Relaxed structures from a DFT study of interstitial Co at the 30° Shockley partial in Si (Fd-3m)

They can include metastable forms and reference structures, such as a clean host or a free molecule. Learned potentials proposed many of the starting structures, and made any amorphous part.

The defect in the perfect supercell (CoSi576, charge -1), relaxed in r2SCAN:
577
Lattice="20.0042 -18.8602 0 20.0042 18.8602 0 0 0 15.3993" pbc="T T T"
Si 20.001 -18.859 0
Si 20.003 -16.501 0
Si 22.226 -15.714 0
Si 15.558 -13.358 0
Si 22.228 -13.356 0
Si 17.781 -12.572 0
Si 24.451 -12.57 0
Si 11.112 -10.214 0
Si 17.781 -10.214 0
Si 24.449 -10.211 0.004
Si 13.335 -9.428 0
Si 20.004 -9.428 0.001
Si 26.669 -9.42 0.016
Si 13.335 -7.07 0
Si 20.005 -7.07 0.001
Si 26.672 -7.063 0.01
Si 8.889 -6.283 0
Si 15.558 -6.284 0
Si 22.228 -6.285 0.001
Si 28.893 -6.284 0.001
Si 8.889 -3.926 0
Si 15.558 -3.927 0
Si 22.227 -3.928 0.001
Si 28.887 -3.931 0.01
Si 4.442 -3.14 0
Si 11.112 -3.139 0
Si 17.781 -3.141 0
Si 24.451 -3.143 0.002
Si 31.108 -3.142 0.015
Si 4.445 -0.783 0
Si 11.112 -0.781 -0.001
Si 17.78 -0.784 0
Si 24.449 -0.785 0.001
Si 31.114 -0.785 0.004
Si 37.783 -0.788 0
Si 6.667 0.005 0
Si 13.335 0.006 -0.001
Si 20.003 0.002 0
Si 26.672 0 0.001
Si 33.338 -0.001 0
Si 6.67 2.363 0
Si 13.333 2.363 -0.001
Si 20.002 2.36 -0.001
Si 26.671 2.358 0
Si 33.339 2.357 0
Si 15.556 3.149 0
Si 22.225 3.146 0
Si 28.893 3.145 0.001
Si 35.561 3.144 0
Si 8.892 3.155 0.001
Si 15.554 5.507 -0.001
Si 22.225 5.504 -0.001
Si 28.893 5.503 0
Si 24.448 6.289 0
Si 31.116 6.288 0
Si 17.776 8.648 -0.001
Si 24.448 8.647 -0.001
Si 13.381 9.4 0.005
Si 19.999 9.432 0
Si 26.671 9.433 0
Si 19.999 11.79 -0.001
Si 26.671 11.791 -0.001
Si 22.222 12.575 -0.001
Si 22.224 14.933 -0.001
Si 17.772 15.714 0.001
Si 18.891 -15.716 1.925
Si 18.892 -13.358 1.925
Si 25.566 -13.354 1.924
Si 14.446 -12.572 1.925
Si 21.115 -12.571 1.925
Si 14.447 -10.214 1.925
Si 21.114 -10.214 1.927
Si 27.784 -10.208 1.935
Si 10.001 -9.428 1.925
Si 16.669 -9.428 1.925
Si 23.335 -9.428 1.928
Si 10.001 -7.07 1.924
Si 16.67 -7.071 1.925
Si 23.335 -7.07 1.93
Si 30.005 -7.071 1.924
Si 12.223 -6.284 1.925
Si 18.892 -6.285 1.926
Si 25.556 -6.284 1.931
Si 32.228 -6.285 1.922
Si 5.555 -3.926 1.924
Si 12.224 -3.926 1.924
Si 18.892 -3.927 1.925
Si 25.559 -3.927 1.93
Si 32.223 -3.931 1.935
Si 7.778 -3.139 1.924
Si 14.447 -3.14 1.924
Si 21.115 -3.142 1.926
Si 27.781 -3.138 1.931
Si 34.447 -3.149 1.92
Si 1.11 -0.784 1.924
Si 7.779 -0.782 1.924
Si 14.446 -0.783 1.924
Si 21.115 -0.784 1.925
Si 27.781 -0.782 1.93
Si 34.449 -0.791 1.924
Si 3.332 0.003 1.924
Si 10.001 0.005 1.924
Si 16.669 0.003 1.925
Si 23.338 0.002 1.926
Si 30.004 0.004 1.928
Si 36.671 -0.001 1.924
Si 3.334 2.361 1.925
Si 10.002 2.363 1.923
Si 16.668 2.36 1.924
Si 23.337 2.359 1.925
Si 30.004 2.36 1.927
Si 36.672 2.357 1.925
Si 5.557 3.149 1.924
Si 18.891 3.147 1.924
Si 25.56 3.145 1.925
Si 32.227 3.144 1.925
Si 12.222 3.155 1.923
Si 12.218 5.513 1.907
Si 18.89 5.504 1.922
Si 25.559 5.503 1.924
Si 32.228 5.502 1.925
Si 7.784 6.294 1.92
Si 14.441 6.294 1.925
Si 21.113 6.29 1.924
Si 27.782 6.289 1.925
Si 21.113 8.647 1.923
Si 27.782 8.647 1.925
Si 14.437 8.653 1.94
Si 10.001 9.432 1.922
Si 16.662 9.435 1.924
Si 23.336 9.433 1.924
Si 16.657 11.792 1.907
Si 23.336 11.79 1.923
Si 18.883 12.574 1.922
Si 25.559 12.576 1.924
Si 18.889 14.932 1.923
Si 21.112 15.718 1.924
Si 20.002 -18.859 3.849
Si 20.003 -16.501 3.85
Si 22.226 -15.714 3.85
Si 15.558 -13.358 3.85
Si 22.228 -13.356 3.85
Si 17.78 -12.572 3.85
Si 24.451 -12.57 3.849
Si 11.112 -10.214 3.849
Si 13.335 -9.428 3.85
Si 13.335 -7.07 3.85
Si 8.89 -6.283 3.849
Si 15.558 -6.285 3.85
Si 28.896 -6.286 3.848
Si 8.89 -3.926 3.849
Si 15.558 -3.928 3.849
Si 35.559 -3.93 3.847
Si 4.443 -3.14 3.849
Si 11.112 -3.14 3.849
Si 4.444 -0.783 3.849
Si 11.113 -0.782 3.849
Si 17.78 -0.784 3.85
Si 37.783 -0.786 3.849
Si 6.667 0.004 3.849
Si 13.335 0.004 3.848
Si 20.003 0.002 3.85
Si 33.338 -0.001 3.849
Si 6.668 2.362 3.849
Si 13.334 2.362 3.845
Si 20.003 2.36 3.849
Si 33.339 2.357 3.85
Si 8.891 3.149 3.849
Si 15.558 3.147 3.849
Si 22.225 3.146 3.85
Si 35.561 3.144 3.85
Si 8.892 5.507 3.847
Si 15.556 5.504 3.846
Si 22.225 5.504 3.849
Si 11.114 6.294 3.84
Si 17.779 6.29 3.848
Si 24.448 6.289 3.849
Si 31.116 6.289 3.85
Si 17.779 8.647 3.846
Si 24.448 8.647 3.849
Si 11.103 8.652 3.847
Si 20.002 9.432 3.849
Si 26.671 9.433 3.849
Si 13.327 11.797 3.847
Si 20 11.79 3.845
Si 26.672 11.791 3.849
Si 15.554 12.572 3.84
Si 22.224 12.575 3.848
Si 22.225 14.933 3.849
Si 17.777 15.717 3.848
Si 17.78 -10.214 3.851
Si 24.446 -10.212 3.854
Si 20.002 -9.428 3.851
Si 26.667 -9.426 3.855
Si 20.002 -7.071 3.852
Si 26.672 -7.068 3.854
Si 22.223 -6.285 3.853
Si 22.225 -3.927 3.852
Si 28.892 -3.928 3.854
Si 17.781 -3.141 3.85
Si 24.448 -3.141 3.853
Si 31.114 -3.138 3.855
Si 24.448 -0.784 3.852
Si 31.113 -0.782 3.854
Si 26.671 0.004 3.853
Si 26.67 2.361 3.852
Si 28.893 3.147 3.851
Si 28.893 5.504 3.85
Si 13.324 9.44 3.86
Si 18.891 -15.715 5.775
Si 18.892 -13.358 5.775
Si 25.562 -13.355 5.774
Si 14.446 -12.572 5.775
Si 21.115 -12.571 5.775
Si 14.445 -10.214 5.775
Si 21.113 -10.213 5.777
Si 27.781 -10.21 5.779
Si 10.001 -9.427 5.774
Si 16.668 -9.428 5.775
Si 23.334 -9.428 5.778
Si 30.005 -9.427 5.773
Si 10.001 -7.07 5.774
Si 16.668 -7.071 5.776
Si 23.337 -7.07 5.778
Si 30.003 -7.069 5.777
Si 12.224 -6.284 5.775
Si 18.89 -6.285 5.777
Si 25.561 -6.285 5.779
Si 32.227 -6.285 5.773
Si 5.555 -3.926 5.774
Si 12.224 -3.926 5.774
Si 18.892 -3.928 5.775
Si 25.56 -3.927 5.778
Si 32.224 -3.927 5.779
Si 7.778 -3.14 5.774
Si 14.447 -3.142 5.774
Si 21.114 -3.142 5.777
Si 27.783 -3.142 5.779
Si 34.448 -3.144 5.774
Si 1.11 -0.784 5.774
Si 7.779 -0.782 5.774
Si 14.447 -0.785 5.772
Si 21.115 -0.784 5.775
Si 27.781 -0.784 5.778
Si 34.449 -0.786 5.774
Si 3.332 0.003 5.774
Si 10.001 0.004 5.774
Si 16.669 0.002 5.775
Si 23.337 0.002 5.776
Si 30.003 0.004 5.778
Si 36.672 0 5.774
Si 3.334 2.361 5.774
Si 10.002 2.362 5.773
Si 16.668 2.36 5.774
Si 23.337 2.36 5.775
Si 30.003 2.361 5.777
Si 36.673 2.358 5.775
Si 5.556 3.148 5.774
Si 12.225 3.148 5.771
Si 18.891 3.146 5.774
Si 25.559 3.147 5.776
Si 32.227 3.144 5.775
Si 12.223 5.505 5.766
Si 18.891 5.504 5.772
Si 25.559 5.504 5.775
Si 32.227 5.502 5.775
Si 7.78 6.292 5.774
Si 14.446 6.291 5.771
Si 21.114 6.289 5.774
Si 27.782 6.29 5.775
Si 14.443 8.649 5.777
Si 21.114 8.647 5.774
Si 27.783 8.647 5.774
Si 16.668 9.432 5.771
Si 23.337 9.433 5.774
Si 16.667 11.79 5.766
Si 23.338 11.79 5.772
Si 18.89 12.574 5.771
Si 25.56 12.576 5.773
Si 18.89 14.932 5.773
Si 21.113 15.718 5.774
Si 20.003 -16.501 7.7
Si 22.226 -15.714 7.7
Si 15.557 -13.358 7.7
Si 22.227 -13.356 7.7
Si 17.78 -12.572 7.7
Si 24.45 -12.57 7.7
Si 11.112 -10.214 7.7
Si 17.779 -10.214 7.7
Si 24.449 -10.212 7.702
Si 13.334 -9.428 7.7
Si 20.001 -9.428 7.701
Si 26.672 -9.427 7.706
Si 13.334 -7.07 7.7
Si 20.003 -7.07 7.701
Si 26.672 -7.069 7.705
Si 8.89 -6.284 7.699
Si 15.557 -6.285 7.7
Si 22.227 -6.285 7.703
Si 28.896 -6.287 7.705
Si 8.889 -3.926 7.699
Si 15.558 -3.927 7.7
Si 22.226 -3.927 7.702
Si 28.893 -3.928 7.705
Si 35.56 -3.929 7.699
Si 4.443 -3.14 7.699
Si 11.112 -3.14 7.699
Si 17.781 -3.143 7.7
Si 24.449 -3.142 7.703
Si 31.116 -3.142 7.705
Si 4.444 -0.783 7.699
Si 11.112 -0.782 7.699
Si 17.781 -0.786 7.699
Si 24.448 -0.784 7.701
Si 31.115 -0.785 7.702
Si 37.784 -0.785 7.699
Si -0.002 0.002 7.699
Si 6.667 0.004 7.699
Si 13.336 0.001 7.697
Si 20.004 0.002 7.7
Si 26.672 0.002 7.703
Si 33.338 0 7.7
Si 6.668 2.362 7.699
Si 13.336 2.357 7.695
Si 20.003 2.359 7.698
Si 26.67 2.359 7.701
Si 33.338 2.358 7.7
Si 8.891 3.148 7.699
Si 15.557 3.148 7.699
Si 22.226 3.146 7.7
Si 28.893 3.147 7.701
Si 35.561 3.144 7.7
Si 8.891 5.506 7.699
Si 15.556 5.507 7.698
Si 22.226 5.503 7.698
Si 28.893 5.504 7.7
Si 11.115 6.289 7.693
Si 17.779 6.29 7.697
Si 24.449 6.29 7.7
Si 31.116 6.289 7.7
Si 11.112 8.647 7.692
Si 17.776 8.647 7.698
Si 24.451 8.647 7.698
Si 13.336 9.432 7.706
Si 20.001 9.432 7.699
Si 26.672 9.433 7.699
Si 13.334 11.79 7.692
Si 20.006 11.79 7.694
Si 26.671 11.791 7.699
Si 15.558 12.573 7.693
Si 22.227 12.576 7.696
Si 22.225 14.933 7.699
Si 17.778 15.717 7.699
Si 18.891 -15.715 9.625
Si 18.892 -13.358 9.625
Si 25.563 -13.355 9.625
Si 14.446 -12.572 9.625
Si 21.115 -12.571 9.625
Si 14.446 -10.214 9.625
Si 21.114 -10.213 9.625
Si 27.785 -10.211 9.63
Si 10.001 -9.428 9.625
Si 16.668 -9.428 9.626
Si 23.337 -9.428 9.627
Si 10.001 -7.07 9.625
Si 16.669 -7.071 9.625
Si 23.341 -7.07 9.627
Si 30.01 -7.074 9.627
Si 12.223 -6.284 9.625
Si 18.892 -6.285 9.626
Si 25.565 -6.286 9.634
Si 32.231 -6.288 9.614
Si 5.555 -3.926 9.624
Si 12.223 -3.926 9.624
Si 18.892 -3.928 9.626
Si 25.561 -3.928 9.627
Si 32.226 -3.93 9.63
Si 7.778 -3.14 9.624
Si 14.446 -3.141 9.624
Si 21.115 -3.142 9.626
Si 27.785 -3.146 9.634
Si 34.449 -3.145 9.625
Si 1.11 -0.784 9.624
Si 7.778 -0.782 9.624
Si 14.447 -0.784 9.623
Si 21.115 -0.784 9.625
Si 27.783 -0.788 9.627
Si 34.449 -0.787 9.625
Si 3.333 0.003 9.624
Si 10.001 0.004 9.624
Si 16.67 0 9.623
Si 23.338 0.002 9.626
Si 30.004 0.003 9.627
Si 36.672 0 9.625
Si 3.334 2.361 9.625
Si 10.001 2.362 9.625
Si 16.67 2.356 9.621
Si 23.337 2.36 9.625
Si 30.004 2.36 9.625
Si 36.673 2.358 9.625
Si 5.556 3.148 9.625
Si 12.226 3.142 9.619
Si 18.892 3.145 9.623
Si 25.56 3.145 9.626
Si 32.227 3.145 9.625
Si 12.227 5.497 9.616
Si 18.892 5.503 9.621
Si 25.559 5.503 9.625
Si 32.228 5.502 9.625
Si 7.781 6.292 9.626
Si 14.446 6.294 9.624
Si 21.115 6.289 9.622
Si 27.782 6.29 9.625
Si 21.118 8.647 9.621
Si 27.782 8.647 9.625
Si 14.434 8.655 9.644
Si 10.005 9.43 9.614
Si 16.664 9.431 9.624
Si 23.34 9.433 9.622
Si 16.676 11.789 9.615
Si 23.337 11.791 9.623
Si 18.896 12.575 9.619
Si 25.559 12.576 9.624
Si 18.89 14.933 9.625
Si 21.113 15.719 9.624
Si 20.002 -18.859 11.549
Si 20.004 -16.501 11.549
Si 22.226 -15.714 11.55
Si 15.558 -13.358 11.55
Si 22.228 -13.356 11.55
Si 17.781 -12.572 11.55
Si 11.112 -10.214 11.55
Si 24.451 -10.212 11.549
Si 13.335 -9.428 11.55
Si 13.335 -7.07 11.55
Si 8.889 -6.284 11.549
Si 8.889 -3.926 11.549
Si 15.558 -3.927 11.55
Si 4.443 -3.141 11.549
Si 11.112 -3.139 11.549
Si 4.444 -0.783 11.549
Si 11.112 -0.782 11.549
Si 17.78 -0.784 11.549
Si 31.116 -0.787 11.549
Si 37.784 -0.785 11.55
Si 6.667 0.004 11.549
Si 13.335 0.004 11.548
Si 20.003 0.002 11.55
Si 6.668 2.361 11.55
Si 13.335 2.361 11.548
Si 20.002 2.36 11.549
Si 33.339 2.357 11.55
Si 15.56 3.141 11.544
Si 22.225 3.146 11.55
Si 35.561 3.144 11.55
Si 15.561 5.496 11.542
Si 22.225 5.504 11.549
Si 28.893 5.503 11.55
Si 11.119 6.281 11.538
Si 17.782 6.288 11.545
Si 24.448 6.289 11.549
Si 31.116 6.288 11.55
Si 11.1 8.633 11.535
Si 17.788 8.646 11.542
Si 24.448 8.647 11.549
Si 20.008 9.432 11.544
Si 26.67 9.433 11.55
Si 13.344 11.806 11.535
Si 20.002 11.79 11.548
Si 26.67 11.791 11.549
Si 15.567 12.572 11.537
Si 22.224 12.575 11.548
Si 22.224 14.933 11.549
Si 24.45 -12.57 11.55
Si 17.781 -10.214 11.55
Si 20.003 -9.428 11.551
Si 26.673 -9.424 11.557
Si 20.005 -7.071 11.551
Si 26.691 -7.067 11.553
Si 15.558 -6.284 11.55
Si 22.228 -6.285 11.552
Si 28.927 -6.308 11.574
Si 22.227 -3.928 11.551
Si 28.898 -3.947 11.553
Si 35.558 -3.931 11.552
Si 17.781 -3.141 11.55
Si 24.451 -3.143 11.552
Si 31.114 -3.145 11.557
Si 24.449 -0.785 11.551
Si 26.672 0 11.552
Si 33.338 0 11.55
Si 26.671 2.358 11.55
Si 28.893 3.145 11.551
Si 8.89 3.15 11.55
Si 8.892 5.508 11.552
Si 13.317 9.445 11.582
Si 17.776 15.717 11.55
Si 32.25 -6.247 13.437
Si 9.973 9.399 13.437
Si 18.892 -15.714 13.475
Si 18.893 -13.357 13.475
Si 25.563 -13.356 13.474
Si 14.446 -12.572 13.475
Si 21.116 -12.571 13.475
Si 14.446 -10.214 13.475
Si 21.117 -10.213 13.475
Si 27.773 -10.207 13.491
Si 10.001 -9.428 13.474
Si 16.669 -9.428 13.475
Si 23.34 -9.427 13.476
Si 10.001 -7.07 13.474
Si 16.669 -7.071 13.475
Si 23.344 -7.07 13.476
Si 30.022 -7.082 13.504
Si 12.223 -6.284 13.474
Si 18.892 -6.285 13.475
Si 25.568 -6.287 13.476
Si 5.555 -3.926 13.474
Si 12.223 -3.926 13.474
Si 18.892 -3.927 13.475
Si 25.563 -3.929 13.476
Si 32.218 -3.921 13.491
Si 7.777 -3.139 13.474
Si 14.446 -3.14 13.474
Si 21.115 -3.142 13.476
Si 27.788 -3.148 13.476
Si 34.446 -3.145 13.479
Si 1.109 -0.785 13.474
Si 7.779 -0.782 13.474
Si 14.446 -0.782 13.474
Si 21.115 -0.784 13.475
Si 27.784 -0.79 13.475
Si 34.451 -0.788 13.474
Si 3.331 0.002 13.474
Si 10.001 0.006 13.474
Si 16.669 0.003 13.475
Si 23.338 0.002 13.475
Si 30.005 0 13.476
Si 36.672 0.002 13.475
Si 3.334 2.36 13.475
Si 10.002 2.364 13.475
Si 16.668 2.361 13.474
Si 23.337 2.359 13.475
Si 30.005 2.357 13.475
Si 36.674 2.359 13.475
Si 5.555 3.147 13.475
Si 18.891 3.146 13.474
Si 25.56 3.145 13.475
Si 32.227 3.144 13.475
Si 12.224 3.152 13.472
Si 12.226 5.508 13.468
Si 18.89 5.504 13.473
Si 25.559 5.503 13.474
Si 32.228 5.501 13.475
Si 7.78 6.295 13.479
Si 14.452 6.281 13.463
Si 21.113 6.29 13.473
Si 27.782 6.289 13.475
Si 14.466 8.632 13.476
Si 21.113 8.648 13.474
Si 27.782 8.647 13.474
Si 16.679 9.429 13.463
Si 23.336 9.433 13.474
Si 16.665 11.785 13.468
Si 23.336 11.79 13.474
Si 18.886 12.573 13.472
Si 25.558 12.577 13.474
Si 18.888 14.931 13.475
Si 21.11 15.718 13.474
Co 11.912 10.439 14.015
Si 35.557 -3.947 15.396
Si 8.907 5.514 15.396
Si 11.123 6.331 15.38
Si 17.778 6.291 15.397
Si 11.112 8.681 15.397
Si 13.302 11.778 15.397
Si 15.522 12.552 15.38
